Relaxed structures from a DFT study of SF6 adsorbed on amorphous InGaZnO4 with 6.9 OH per nm²

They can include metastable forms and reference structures, such as a clean host or a free molecule. Learned potentials proposed many of the starting structures, and made any amorphous part.

A slab (F6Ga12H14In12O55SZn12), relaxed in r2SCAN+rVV10 with the first 49 atoms held:
112
Lattice="10.829 0 0 0.3179 10.7511 0 0 0 33" pbc="T T F"
H 6.159 1.301 5.038
H 9.985 6.903 5
O 6.706 1.677 5.732
H 1.831 8.44 5.737
O 10.09 6.826 5.95
H 6.772 5.285 6.134
O 8.868 9.608 6.05
O 2.513 8.651 6.381
H 3.297 10.146 6.561
Zn 3.717 7.121 6.902
Zn 6.086 3.032 7.03
O 6.423 4.947 6.963
O 2.601 5.678 7.016
In 7.698 0.346 7.124
Zn 0.766 6.134 7.088
Ga 9.493 8.29 7.071
O 3.888 10.652 7.162
O 5.386 7.717 7.442
O 4.489 2.702 8.114
O 0.259 7.92 8.051
O 1.716 3.176 8.243
Zn 1.709 9.127 8.236
Ga 4.83 9.322 8.173
O 7.258 2.042 8.269
In 2.622 1.39 8.402
H 9.552 5.044 8.396
O 10.501 5.272 8.447
O 8.415 7.617 8.45
O 6.345 10.305 8.376
In 3.377 4.463 8.578
In 6.727 6.307 8.645
O 9.246 10.389 8.787
O 0.994 0.127 8.881
O 3.435 8.629 9.243
In 5.629 1.426 9.6
O 8.09 4.944 9.619
O 4.987 5.459 9.582
Ga 10.218 0.599 9.681
O 9.913 2.411 9.734
Zn 8.079 2.971 9.749
In 10.23 7.105 9.838
In 7.68 9.351 9.783
In 0.573 3.853 9.89
O 3.678 0.929 10.12
O 2.184 5.177 10.183
Zn 4.381 7.154 10.381
O 6.287 7.765 10.385
O 6.467 2.804 10.964
Zn 2.419 8.977 10.968
O 0.566 8.503 10.882
O 6.585 0.077 10.969
O 1.54 2.359 11.114
O 10.4 5.537 11.212
Zn 5.676 4.578 11.29
Ga 8.679 4.978 11.436
O 8.77 8.319 11.438
O 9.963 0.342 11.521
Ga 2.894 1.192 11.863
O 3.297 7.317 11.903
Ga 7.122 7.545 12.086
Ga 10.279 9.335 12.082
O 8.905 3.293 12.189
O 7.183 5.716 12.213
In 2.303 5.43 12.277
O 3.047 10.108 12.325
In 10.753 2.176 12.437
In 6.536 1.261 12.595
O 4.261 4.609 12.657
O 4.447 1.65 12.884
Zn 4.098 8.612 13.148
O 6 8.485 13.184
O 1.633 1.338 13.45
O 0.962 4.068 13.523
Ga 4.731 3.243 13.761
O 1.327 6.591 13.833
O 10.812 9.619 13.825
O 7.434 0.031 14.045
O 6.599 2.938 14.016
Ga 8.401 3.351 13.995
Zn 1.894 10.296 14.181
H 1.861 7.279 14.286
O 9.743 2.109 14.432
O 8.37 7.917 14.439
O 9.115 4.937 14.522
Ga 7.025 9.179 14.559
Zn 9.228 0.308 14.725
Ga 0.199 5.358 14.741
O 2.916 8.691 14.734
In 1.49 2.564 15.086
Zn 10.268 8.416 15.231
O 3.611 3.187 15.269
Ga 8.463 6.382 15.483
H 3.393 8.77 15.568
H 3.678 3.961 15.84
O 10.284 6.673 15.943
O 1.411 0.681 16.011
O 6.058 9.074 16.093
O 0.954 4.283 16.182
O 9.958 10.041 16.345
H 0.634 0.431 16.53
O 7.067 6.082 16.557
H 5.998 9.908 16.566
H 6.587 6.913 16.681
F 7.102 1.354 16.751
F 8.206 3.288 16.865
H 0.472 4.329 17.013
H 9.307 9.984 17.049
F 6.001 3.231 17.206
S 7.233 2.503 17.832
F 8.481 1.753 18.45
F 6.281 1.697 18.794
F 7.381 3.632 18.906

A slab (F6Ga12H14In12O55SZn12), relaxed in r2SCAN+rVV10 with the first 49 atoms held:
112
Lattice="10.829 0 0 0.3179 10.7511 0 0 0 33" pbc="T T F"
H 6.159 1.301 5.038
H 9.985 6.903 5
O 6.706 1.677 5.732
H 1.831 8.44 5.737
O 10.09 6.826 5.95
H 6.772 5.285 6.134
O 8.868 9.608 6.05
O 2.513 8.651 6.381
H 3.297 10.146 6.561
Zn 3.717 7.121 6.902
Zn 6.086 3.032 7.03
O 6.423 4.947 6.963
O 2.601 5.678 7.016
In 7.698 0.346 7.124
Zn 0.766 6.134 7.088
Ga 9.493 8.29 7.071
O 3.888 10.652 7.162
O 5.386 7.717 7.442
O 4.489 2.702 8.114
O 0.259 7.92 8.051
O 1.716 3.176 8.243
Zn 1.709 9.127 8.236
Ga 4.83 9.322 8.173
O 7.258 2.042 8.269
In 2.622 1.39 8.402
H 9.552 5.044 8.396
O 10.501 5.272 8.447
O 8.415 7.617 8.45
O 6.345 10.305 8.376
In 3.377 4.463 8.578
In 6.727 6.307 8.645
O 9.246 10.389 8.787
O 0.994 0.127 8.881
O 3.435 8.629 9.243
In 5.629 1.426 9.6
O 8.09 4.944 9.619
O 4.987 5.459 9.582
Ga 10.218 0.599 9.681
O 9.913 2.411 9.734
Zn 8.079 2.971 9.749
In 10.23 7.105 9.838
In 7.68 9.351 9.783
In 0.573 3.853 9.89
O 3.678 0.929 10.12
O 2.184 5.177 10.183
Zn 4.381 7.154 10.381
O 6.287 7.765 10.385
O 6.467 2.804 10.964
Zn 2.419 8.977 10.968
O 0.566 8.503 10.882
O 6.585 0.077 10.969
O 1.54 2.359 11.114
O 10.4 5.537 11.212
Zn 5.676 4.577 11.29
Ga 8.679 4.978 11.436
O 8.77 8.319 11.438
O 9.963 0.341 11.521
Ga 2.894 1.192 11.863
O 3.297 7.317 11.903
Ga 7.122 7.545 12.085
Ga 10.279 9.335 12.083
O 8.905 3.294 12.189
O 7.183 5.716 12.213
In 2.303 5.43 12.277
O 3.047 10.107 12.325
In 10.752 2.176 12.437
In 6.535 1.26 12.595
O 4.26 4.609 12.657
O 4.447 1.65 12.884
Zn 4.098 8.612 13.148
O 6 8.485 13.183
O 1.632 1.337 13.45
O 0.961 4.068 13.523
Ga 4.73 3.243 13.761
O 1.328 6.591 13.834
O 10.812 9.619 13.826
O 7.434 0.03 14.045
O 6.598 2.938 14.015
Ga 8.401 3.351 13.995
Zn 1.894 10.295 14.182
H 1.861 7.279 14.287
O 9.742 2.108 14.432
O 8.368 7.918 14.445
O 9.114 4.936 14.524
Ga 7.022 9.18 14.56
Zn 9.228 0.308 14.725
Ga 0.198 5.358 14.742
O 2.918 8.692 14.735
In 1.489 2.564 15.086
Zn 10.267 8.416 15.233
O 3.61 3.188 15.268
Ga 8.463 6.381 15.486
H 3.399 8.773 15.566
H 3.677 3.96 15.84
O 10.284 6.673 15.943
O 1.412 0.68 16.01
O 6.045 9.075 16.088
O 0.953 4.283 16.182
O 9.96 10.043 16.345
H 0.635 0.429 16.529
O 7.066 6.079 16.557
H 5.987 9.909 16.562
H 6.583 6.908 16.68
F 7.085 1.341 16.752
F 8.196 3.27 16.864
H 0.472 4.329 17.013
H 9.309 9.986 17.05
F 5.99 3.225 17.197
S 7.216 2.493 17.83
F 8.457 1.739 18.455
F 6.256 1.694 18.79
F 7.364 3.625 18.901

A slab (F6Ga12H14In12O55SZn12), relaxed in r2SCAN+rVV10 with the first 49 atoms held:
112
Lattice="10.829 0 0 0.3179 10.7511 0 0 0 33" pbc="T T F"
H 6.159 1.301 5.038
H 9.985 6.903 5
O 6.706 1.677 5.732
H 1.831 8.44 5.737
O 10.09 6.826 5.95
H 6.772 5.285 6.134
O 8.868 9.608 6.05
O 2.513 8.651 6.381
H 3.297 10.146 6.561
Zn 3.717 7.121 6.902
Zn 6.086 3.032 7.03
O 6.423 4.947 6.963
O 2.601 5.678 7.016
In 7.698 0.346 7.124
Zn 0.766 6.134 7.088
Ga 9.493 8.29 7.071
O 3.888 10.652 7.162
O 5.386 7.717 7.442
O 4.489 2.702 8.114
O 0.259 7.92 8.051
O 1.716 3.176 8.243
Zn 1.709 9.127 8.236
Ga 4.83 9.322 8.173
O 7.258 2.042 8.269
In 2.622 1.39 8.402
H 9.552 5.044 8.396
O 10.501 5.272 8.447
O 8.415 7.617 8.45
O 6.345 10.305 8.376
In 3.377 4.463 8.578
In 6.727 6.307 8.645
O 9.246 10.389 8.787
O 0.994 0.127 8.881
O 3.435 8.629 9.243
In 5.629 1.426 9.6
O 8.09 4.944 9.619
O 4.987 5.459 9.582
Ga 10.218 0.599 9.681
O 9.913 2.411 9.734
Zn 8.079 2.971 9.749
In 10.23 7.105 9.838
In 7.68 9.351 9.783
In 0.573 3.853 9.89
O 3.678 0.929 10.12
O 2.184 5.177 10.183
Zn 4.381 7.154 10.381
O 6.287 7.765 10.385
O 6.467 2.804 10.964
Zn 2.419 8.977 10.968
O 0.567 8.502 10.881
O 6.586 0.077 10.972
O 1.538 2.359 11.115
O 10.4 5.538 11.214
Zn 5.676 4.577 11.29
Ga 8.679 4.978 11.436
O 8.771 8.32 11.433
O 9.963 0.343 11.521
Ga 2.892 1.194 11.861
O 3.294 7.317 11.901
Ga 7.125 7.546 12.088
Ga 10.278 9.336 12.077
O 8.906 3.293 12.187
O 7.184 5.716 12.214
In 2.302 5.43 12.279
O 3.044 10.111 12.322
In 10.752 2.178 12.441
In 6.524 1.255 12.599
O 4.26 4.612 12.657
O 4.439 1.656 12.886
Zn 4.094 8.611 13.145
O 5.995 8.492 13.175
O 1.63 1.339 13.452
O 0.962 4.063 13.524
Ga 4.73 3.249 13.764
O 1.334 6.583 13.846
O 10.808 9.62 13.821
O 6.594 2.935 14.011
Ga 8.395 3.342 13.991
O 7.412 0.037 14.072
Zn 1.888 10.297 14.177
H 1.866 7.272 14.298
O 9.73 2.099 14.433
O 8.367 7.909 14.403
O 9.112 4.92 14.528
Ga 7.022 9.169 14.556
Zn 9.22 0.3 14.726
Ga 0.194 5.348 14.744
O 2.911 8.698 14.729
In 1.509 2.563 15.089
Zn 10.269 8.406 15.214
O 3.62 3.195 15.277
Ga 8.452 6.378 15.459
H 3.391 8.788 15.56
H 3.695 3.965 15.853
O 10.269 6.67 15.931
O 1.42 0.677 16.011
O 6.07 9.019 16.098
O 0.942 4.271 16.18
O 9.948 10.022 16.34
H 0.646 0.432 16.536
O 7.042 6.081 16.508
F 3.828 6.368 16.51
H 6.569 6.915 16.635
H 5.971 9.847 16.576
H 0.476 4.318 17.019
H 9.296 9.945 17.041
F 1.879 6.791 17.497
F 3.571 8.209 17.751
S 3.364 6.664 17.991
F 3.157 5.116 18.226
F 4.847 6.541 18.481
F 2.898 6.951 19.467

A slab (F6Ga12H14In12O55SZn12), relaxed in r2SCAN+rVV10 with the first 49 atoms held:
112
Lattice="10.829 0 0 0.3179 10.7511 0 0 0 33" pbc="T T F"
H 6.159 1.301 5.038
H 9.985 6.903 5
O 6.706 1.677 5.732
H 1.831 8.44 5.737
O 10.09 6.826 5.95
H 6.772 5.285 6.134
O 8.868 9.608 6.05
O 2.513 8.651 6.381
H 3.297 10.146 6.561
Zn 3.717 7.121 6.902
Zn 6.086 3.032 7.03
O 6.423 4.947 6.963
O 2.601 5.678 7.016
In 7.698 0.346 7.124
Zn 0.766 6.134 7.088
Ga 9.493 8.29 7.071
O 3.888 10.652 7.162
O 5.386 7.717 7.442
O 4.489 2.702 8.114
O 0.259 7.92 8.051
O 1.716 3.176 8.243
Zn 1.709 9.127 8.236
Ga 4.83 9.322 8.173
O 7.258 2.042 8.269
In 2.622 1.39 8.402
H 9.552 5.044 8.396
O 10.501 5.272 8.447
O 8.415 7.617 8.45
O 6.345 10.305 8.376
In 3.377 4.463 8.578
In 6.727 6.307 8.645
O 9.246 10.389 8.787
O 0.994 0.127 8.881
O 3.435 8.629 9.243
In 5.629 1.426 9.6
O 8.09 4.944 9.619
O 4.987 5.459 9.582
Ga 10.218 0.599 9.681
O 9.913 2.411 9.734
Zn 8.079 2.971 9.749
In 10.23 7.105 9.838
In 7.68 9.351 9.783
In 0.573 3.853 9.89
O 3.678 0.929 10.12
O 2.184 5.177 10.183
Zn 4.381 7.154 10.381
O 6.287 7.765 10.385
O 6.467 2.804 10.964
Zn 2.419 8.977 10.968
O 0.566 8.503 10.882
O 6.585 0.077 10.969
O 1.54 2.359 11.114
O 10.4 5.537 11.212
Zn 5.676 4.577 11.29
Ga 8.679 4.978 11.436
O 8.769 8.319 11.439
O 9.962 0.341 11.521
Ga 2.893 1.191 11.863
O 3.296 7.317 11.902
Ga 7.121 7.545 12.085
Ga 10.278 9.335 12.083
O 8.904 3.294 12.189
O 7.183 5.716 12.213
In 2.302 5.43 12.277
O 3.046 10.107 12.325
In 10.751 2.176 12.436
In 6.533 1.26 12.595
O 4.26 4.609 12.657
O 4.445 1.65 12.884
Zn 4.097 8.611 13.148
O 5.999 8.485 13.182
O 1.631 1.337 13.45
O 0.959 4.067 13.523
Ga 4.729 3.243 13.761
O 1.327 6.59 13.835
O 10.81 9.618 13.826
O 7.431 0.03 14.046
O 6.597 2.937 14.015
Ga 8.399 3.35 13.995
Zn 1.893 10.295 14.183
H 1.86 7.278 14.288
O 9.741 2.108 14.431
O 8.365 7.919 14.447
O 9.113 4.935 14.524
Ga 7.019 9.179 14.56
Zn 9.225 0.307 14.725
Ga 0.196 5.357 14.741
O 2.917 8.691 14.735
In 1.486 2.563 15.086
Zn 10.264 8.416 15.234
O 3.606 3.188 15.266
Ga 8.46 6.38 15.485
H 3.399 8.772 15.566
H 3.673 3.961 15.839
O 10.282 6.672 15.943
O 1.409 0.679 16.01
O 6.037 9.075 16.085
O 0.95 4.282 16.182
O 9.956 10.043 16.346
H 0.632 0.428 16.529
O 7.062 6.074 16.554
H 5.978 9.907 16.561
F 7.059 1.341 16.742
H 6.577 6.901 16.677
F 8.179 3.264 16.868
H 0.466 4.327 17.012
H 9.306 9.987 17.051
F 5.971 3.229 17.187
S 7.189 2.489 17.825
F 8.423 1.726 18.455
F 6.219 1.692 18.776
F 7.337 3.615 18.9
